Relaxed crystal structures

MgIn2SnSb4 (P-42m), relaxed in r2SCAN+rVV10:
{"group": "P-42m", "cell": {"a": 6.524, "c": 6.482}, "sites": [["Mg", "1a", 0, 0, 0], ["Sn", "1d", 0.5, 0.5, 0], ["In", "2f", 0.5, 0, 0.5], ["Sb", "4n", 0.2455, 0.2455, 0.2471]]}

MgInAlSnSb4 (P222), relaxed in r2SCAN+rVV10:
{"group": "P222", "cell": {"a": 6.346, "b": 6.497, "c": 6.393}, "sites": [["Mg", "1a", 0, 0, 0], ["Sn", "1e", 0.5, 0.5, 0], ["In", "1f", 0.5, 0, 0.5], ["Al", "1g", 0, 0.5, 0.5], ["Sb", "4u", 0.235, 0.2539, 0.2561]]}

MgInAlSnSb4 (I-4), no spin, relaxed in r2SCAN+rVV10:
{"group": "I-4", "cell": {"a": 6.438, "c": 12.735}, "sites": [["Mg", "2a", 0, 0, 0], ["Sn", "2b", 0, 0, 0.5], ["Al", "2c", 0, 0.5, 0.25], ["In", "2d", 0, 0.5, 0.75], ["Sb", "8g", 0.2373, 0.2591, 0.1284]]}

MgIn2SnSb4 (I-42m), relaxed in r2SCAN+rVV10:
{"group": "I-42m", "cell": {"a": 6.527, "c": 12.959}, "sites": [["Mg", "2a", 0, 0, 0], ["Sn", "2b", 0, 0, 0.5], ["In", "4d", 0, 0.5, 0.25], ["Sb", "8i", 0.2484, 0.2484, 0.1239]]}

MgIn2GeSb4 (I-42m), relaxed in r2SCAN+rVV10:
{"group": "I-42m", "cell": {"a": 6.48, "c": 12.52}, "sites": [["Mg", "2a", 0, 0, 0], ["Ge", "2b", 0, 0, 0.5], ["In", "4d", 0, 0.5, 0.25], ["Sb", "8i", 0.2606, 0.2606, 0.1188]]}

LiInSn2Sb4 (I-42m), relaxed in r2SCAN+rVV10:
{"group": "I-42m", "cell": {"a": 6.42, "c": 12.934}, "sites": [["Li", "2a", 0, 0, 0], ["In", "2b", 0, 0, 0.5], ["Sn", "4d", 0, 0.5, 0.25], ["Sb", "8i", 0.238, 0.238, 0.1179]]}
